Relaxed structures: amorphous Fe62Ni21P10C7

A learned potential made each cell by melting and quenching, and DFT then relaxed it at 0 K.

A cell of the glass, with its volume free (7 C, 62 Fe, 21 Ni and 10 P atoms), relaxed in r2SCAN:
100
Lattice="10.425 0 0 0 10.425 0 0 0 10.425" pbc="T T T"
Ni 8.703 0.502 0.063
Fe 8.468 6.696 0.192
Ni 7.429 4.395 0.267
Fe 2.367 10.378 0.343
Fe 4.052 5.959 0.473
P 5.268 4.012 0.701
Ni 4.348 2.021 0.767
Fe 0.374 6.751 0.892
C 6.957 7.652 0.949
Fe 0.405 1.727 1.021
Fe 1.89 3.997 1.174
Fe 5.207 8.346 1.305
Fe 0.249 9.318 1.258
Ni 8.494 2.514 1.436
Fe 6.494 0.424 1.602
Ni 2.662 8.169 1.561
Fe 8.361 8.935 1.622
Fe 6.279 5.989 1.835
P 2.605 1.644 1.947
P 2.353 6.031 1.981
Fe 4.009 10.27 2.016
P 10.303 3.682 2.186
Ni 8.689 5.041 2.192
Fe 9.242 0.571 2.643
Fe 6.667 3.653 2.59
Fe 4.103 4.287 2.722
Fe 9.285 7.126 2.974
Fe 1.427 10.296 2.957
Fe 4.866 2.011 3.23
Fe 4.303 6.81 3.169
Fe 6.814 7.988 3.167
Fe 1.497 2.741 3.461
Fe 1.206 7.489 3.474
Ni 7.131 1.515 3.608
C 5.643 5.159 3.577
P 3.269 8.902 3.691
Fe 8.912 3.163 3.947
Fe 5.446 9.9 3.864
Fe 2.225 5.037 4.023
Fe 9.878 9.171 4.096
P 7.737 9.892 4.233
Fe 7.423 5.572 4.319
Ni 3.23 0.781 4.38
Fe 9.996 5.376 4.643
Ni 0.095 0.967 5.027
Fe 6.308 3.485 5.019
C 1.293 6.364 4.999
C 1.833 1.802 5.092
Fe 3.359 3.137 5.159
Ni 4.598 5.305 5.168
Fe 8.05 7.73 5.263
Fe 3.073 7.247 5.393
Fe 5.595 7.535 5.383
Fe 1.766 9.424 5.355
C 9.477 2.421 5.677
Fe 5.26 1.45 5.825
Fe 0.741 3.319 5.766
Fe 7.852 1.451 5.857
C 0.038 9.667 5.943
Fe 0.183 7.546 6.002
Fe 4.031 9.528 5.967
Ni 6.536 9.664 6.156
Fe 8.578 3.974 6.266
Fe 1.751 5.551 6.672
P 8.866 6.138 6.681
Fe 8.818 9.77 6.798
Fe 2.008 1.251 6.914
P 4.806 3.78 6.874
Fe 6.464 5.66 6.899
Ni 9.891 1.799 7.433
Ni 2.668 3.575 7.538
Fe 6.935 2.981 7.556
Fe 2.397 7.735 7.651
Fe 5.116 8.072 7.748
Ni 0.698 9.4 7.668
P 5.189 10.37 7.746
Fe 0.016 4.461 7.838
Fe 7.74 7.805 7.938
Fe 4.055 5.896 7.956
Fe 7.24 0.753 8.281
Ni 4.703 2.013 8.337
Ni 3.047 9.996 8.356
Fe 10.323 6.81 8.52
Ni 8.175 5.18 8.605
C 8.3 9.667 8.683
Fe 5.735 4.444 8.966
P 2.747 1.669 9.263
Fe 8.887 2.726 9.318
Ni 1 2.92 9.254
Fe 1.939 5.597 9.342
Fe 0.452 0.505 9.379
Fe 6.142 6.71 9.611
Ni 3.483 3.767 9.732
Ni 9.53 8.738 9.66
Fe 3.819 8.038 9.793
Ni 1.482 8.35 9.763
Fe 6.953 9.082 9.977
Fe 4.962 10.365 10.037
Fe 6.602 2.084 10.196
Fe 10.016 4.651 10.422

A cell of the glass, with its volume free (7 C, 62 Fe, 21 Ni and 10 P atoms), relaxed in r2SCAN:
100
Lattice="10.4197 0 0 0 10.4197 0 0 0 10.4197" pbc="T T T"
Fe 1.11 5.076 0.03
Fe 0.468 2.633 0.234
Fe 0.011 7.555 0.186
Fe 6.341 5.179 0.336
Ni 5.447 7.535 0.28
Fe 8.667 9.314 0.576
Fe 3.996 9.682 0.573
Fe 6.696 2.848 0.844
P 6.342 9.47 1.021
C 7.903 4.306 1.108
Fe 2.696 3.212 1.226
Fe 2.972 7.61 1.152
Ni 4.467 1.482 1.419
Fe 1.953 0.908 1.458
Fe 9.223 5.654 1.455
Fe 1.052 9.173 1.569
Fe 7.363 0.921 1.741
Fe 7.369 7.262 1.8
Fe 9.767 0.576 1.944
Fe 8.978 2.869 1.885
Ni 2.794 5.354 1.983
Fe 5.014 6.077 2.33
Ni 4.887 3.72 2.354
Fe 0.938 6.731 2.379
Ni 0.601 4.324 2.491
Fe 9.447 8.164 2.671
Fe 5.154 8.438 2.667
Fe 7.257 4.839 2.823
Fe 3.182 9.74 2.988
Fe 7.491 9.555 3.222
Fe 0.727 2.14 3.273
C 1.684 8.456 3.281
Fe 5.399 0.482 3.392
Fe 3.212 1.767 3.488
Fe 6.728 2.512 3.548
Ni 2.884 7.073 3.837
Fe 9.491 5.874 3.851
Fe 0.714 10.243 3.859
Ni 2.87 4.169 4.069
Fe 8.976 3.445 4.2
Fe 7.334 7.237 4.152
Fe 8.802 1.019 4.395
P 4.919 7.104 4.507
Ni 5.55 4.913 4.673
Ni 0.531 7.8 4.708
P 0.775 3.985 4.778
P 9.115 9.053 4.777
Ni 5.809 9.004 5.045
Fe 4.8 2.518 5.207
P 7.66 5.23 5.215
Fe 2.394 9.133 5.252
Ni 4.168 0.2 5.442
Ni 6.568 0.811 5.603
C 4.014 4.174 5.596
Fe 2.067 1.29 5.678
Fe 1.219 5.891 5.95
Ni 10.379 2.282 5.971
Fe 3.629 5.941 6.05
Fe 7.201 3.031 6.133
Fe 9.129 7.084 6.135
Fe 9.518 4.672 6.323
Fe 6.296 6.953 6.364
Fe 0.201 9.958 6.362
Fe 2.425 3.556 6.533
Ni 3.98 8.12 6.513
Fe 7.775 9.299 6.584
Ni 8.853 0.962 7.264
Ni 1.489 7.972 7.295
Fe 4.833 4.222 7.433
Fe 5.29 9.694 7.535
Fe 2.73 10.214 7.529
Fe 4.484 1.792 7.589
C 2.451 1.888 7.706
Fe 7.492 5.15 7.708
P 8.894 3.045 7.838
P 6.823 0.854 7.85
P 7.874 7.456 7.918
Fe 0.543 3.977 8.082
Ni 2.492 5.646 8.094
Ni 0.729 1.259 8.274
Fe 10.167 6.322 8.263
Fe 5.528 6.535 8.525
Fe 9.677 9.053 8.532
Ni 6.767 2.957 8.701
Fe 3.774 8.159 8.875
Fe 2.622 3.434 9.023
C 4.108 10.107 9.047
C 5.712 4.621 9.06
Fe 6.92 9.086 9.172
P 1.896 7.122 9.492
Ni 1.64 9.298 9.561
Fe 2.982 1.19 9.653
Fe 5.734 0.767 9.836
Fe 8.542 1.386 9.87
Fe 8.906 4.113 9.854
Ni 8.038 6.844 9.912
Fe 4.706 3.146 10.024
C 9.702 5.867 10.075
P 0.161 0.256 10.25
Fe 3.88 5.49 10.264

A cell of the glass, with its volume free (7 C, 62 Fe, 21 Ni and 10 P atoms), relaxed in r2SCAN:
100
Lattice="10.4073 0 0 0 10.4073 0 0 0 10.4073" pbc="T T T"
Fe 9.412 0.291 0.095
Ni 2.861 6.645 0.146
Ni 1.952 4.366 0.315
Fe 9.797 4.481 0.348
Fe 6.817 1.558 0.37
P 7.193 9.777 0.594
Fe 8.771 6.657 0.735
C 3.653 5.021 0.755
Fe 1.675 9.012 0.84
Fe 4.275 8.728 0.993
P 4.59 1.302 1.115
Fe 4.883 3.577 1.197
Fe 8.835 2.594 1.32
Ni 2.557 2.222 1.63
Ni 0.645 6.611 1.559
Ni 6.749 7.916 1.636
Fe 4.866 6.205 1.66
Fe 7.226 5.186 1.885
Fe 9.72 8.869 1.871
Fe 0.343 0.964 2.1
Fe 0.641 3.483 2.223
Fe 8.235 0.412 2.393
Fe 5.86 0.071 2.517
P 9.598 5.144 2.529
Fe 2.702 7.496 2.489
Fe 3.026 4.464 2.615
Fe 3.414 10.277 2.658
Fe 6.731 2.518 2.763
Fe 8.734 7.149 3.225
Ni 4.879 8.324 3.242
Ni 1.341 9.646 3.27
Fe 4.217 2.151 3.417
Fe 5.386 4.422 3.492
P 6.355 6.656 3.61
Fe 9.318 2.313 3.707
Ni 1.239 5.303 3.817
Fe 0.669 7.617 3.962
Fe 7.154 8.997 4.008
C 0.521 0.764 4.149
Fe 1.678 2.347 4.11
Fe 8.118 5.007 4.176
Fe 3.903 6.271 4.302
Fe 9.517 9.782 4.291
Ni 2.924 8.483 4.708
Fe 7.323 0.913 4.756
Fe 4.69 10.276 4.979
P 7.529 3.179 5.069
Fe 3.156 4.114 5.196
Fe 5.473 2.63 5.415
Ni 9.885 6.338 5.411
Ni 7.663 7.036 5.508
Fe 5.427 7.941 5.548
Fe 1.826 0.045 5.637
P 3.425 1.737 5.626
Fe 6.039 5.162 5.635
Ni 10.118 1.434 5.748
C 6.429 9.755 5.78
Fe 0.594 4.226 5.901
Ni 1.954 6.413 5.889
Fe 0.563 8.461 6.448
Fe 8.347 9.911 6.469
Fe 8.616 4.585 6.717
Fe 4.145 5.947 6.917
Fe 8.014 2.033 6.956
Fe 1.636 2.361 6.996
Fe 3.456 8.688 7.002
Fe 5.846 0.902 7.138
C 9.826 2.838 7.098
Ni 4.058 3.233 7.301
C 5.057 7.551 7.364
Ni 8.768 7.523 7.462
Ni 0.169 6.045 7.613
Fe 6.407 8.89 7.555
Fe 6.379 3.759 7.729
Fe 6.566 6.313 7.726
Fe 3.407 0.646 7.767
Fe 2.334 4.848 7.872
Fe 10.185 1.134 8.154
Fe 2.045 7.359 8.332
P 9.534 9.348 8.37
Fe 1.39 9.747 8.49
Fe 0.265 3.865 8.577
C 6.852 2.09 8.734
Fe 7.676 0.281 8.796
C 1.571 1.286 8.858
Ni 8.436 5.436 8.936
Fe 8.694 2.707 9.185
Ni 2.668 2.782 9.192
Fe 4.973 2.192 9.317
Fe 4.527 4.84 9.343
Fe 4.922 7.42 9.28
P 3.331 9.03 9.356
Fe 7.645 8.173 9.516
Ni 5.331 10.074 9.592
P 0.793 5.978 9.756
Ni 10.305 8 9.856
P 6.634 6.235 10.246
Fe 2.794 0.575 10.318
Fe 6.875 3.918 10.256
Ni 0.63 2.152 10.378

A cell of the glass, with its volume free (7 C, 62 Fe, 21 Ni and 10 P atoms), relaxed in r2SCAN:
100
Lattice="10.4137 0 0 0 10.4137 0 0 0 10.4137" pbc="T T T"
Fe 3.666 3.779 0.01
Fe 4.056 1.158 0.088
P 10.407 0.209 0.17
Fe 6.603 0.346 0.187
Fe 2.178 9.828 0.159
Fe 7.984 8.56 0.347
P 2.257 5.686 0.453
Fe 4.505 6.164 0.568
Ni 7.175 3.22 0.658
Fe 1.298 3.649 0.803
Fe 9.325 4.054 1.082
Fe 7.037 5.854 1.1
Ni 8.689 1.276 1.199
Fe 9.319 6.804 1.19
Fe 5.805 8.305 1.271
Fe 1.114 7.735 1.449
Ni 0.789 1.457 1.705
Ni 4.319 10.124 1.812
Fe 3.376 7.928 1.915
Ni 5.73 1.716 2.049
Fe 9.708 9.323 2.018
Fe 3.121 2.267 2.193
Ni 5.432 4.135 2.216
C 7.368 4.312 2.244
Ni 0.715 5.474 2.187
Fe 3.208 4.888 2.289
Fe 7.323 10.022 2.423
Fe 1.998 10.082 2.65
Ni 5.227 6.513 2.89
Fe 7.593 7.495 2.913
C 5.536 0.229 3.136
Fe 8.871 5.241 3.063
Fe 7.883 2.681 3.175
Fe 0.026 3.146 3.206
C 1.661 8.272 3.311
Fe 9.512 0.718 3.585
Fe 10.252 7.401 3.593
Ni 5.399 8.833 3.818
Fe 2.419 6.58 3.906
Ni 3.907 0.586 4.079
P 2.211 3.758 4.052
Fe 1.525 1.44 4.239
Fe 5.289 2.754 4.346
Fe 6.751 4.821 4.294
C 4.294 7.208 4.426
Fe 4.207 4.992 4.473
Fe 6.649 0.641 4.613
Fe 0.457 5.238 4.619
Fe 8.303 9.092 4.611
Fe 0.605 9.419 4.683
Fe 2.971 8.729 4.84
Fe 8.665 6.384 5.138
Fe 8.888 3.946 5.212
Fe 6.15 6.933 5.242
P 8.539 1.753 5.321
C 9.71 8.074 5.49
Fe 3.243 2.616 5.7
Ni 0.759 3.207 5.858
Fe 0.935 7.143 6.022
P 6.284 9.14 6.045
Ni 2.414 0.201 6.128
Ni 10.368 0.888 6.113
Ni 3.718 6.891 6.241
Fe 4.912 0.843 6.339
Fe 2.441 4.917 6.348
C 4.998 2.766 6.382
Ni 6.867 2.766 6.366
Fe 5.163 4.667 6.627
Fe 8.043 7.798 6.888
Fe 7.704 0.348 6.97
Fe 7.575 5.148 7.006
Fe 10.003 9.126 7.132
Fe 10.075 5.212 7.174
Ni 4.47 9.067 7.243
P 1.797 1.995 7.365
Fe 9.386 2.764 7.412
Fe 5.78 6.912 7.586
Fe 2.112 8.675 7.64
P 1.532 6.374 8.032
Fe 3.912 2.916 8.119
Fe 0.716 0.307 8.405
Ni 3.211 0.333 8.389
Ni 5.586 0.716 8.53
Fe 1.503 4.014 8.498
Fe 3.733 5.623 8.568
C 8.722 8.591 8.623
Fe 6.698 8.988 8.63
Ni 7.486 2.278 8.799
Fe 8.752 0.12 9.053
P 8.544 4.265 9.142
Fe 6.026 4.778 9.146
Fe 8.325 6.634 9.108
Ni 10.33 8.53 9.747
Fe 4.357 8.986 9.745
Fe 1.93 1.884 9.806
Fe 9.925 2.463 9.802
P 5.564 2.588 9.814
P 6.127 7.091 9.777
Ni 2.331 7.497 9.758
Fe 0.127 5.616 9.867
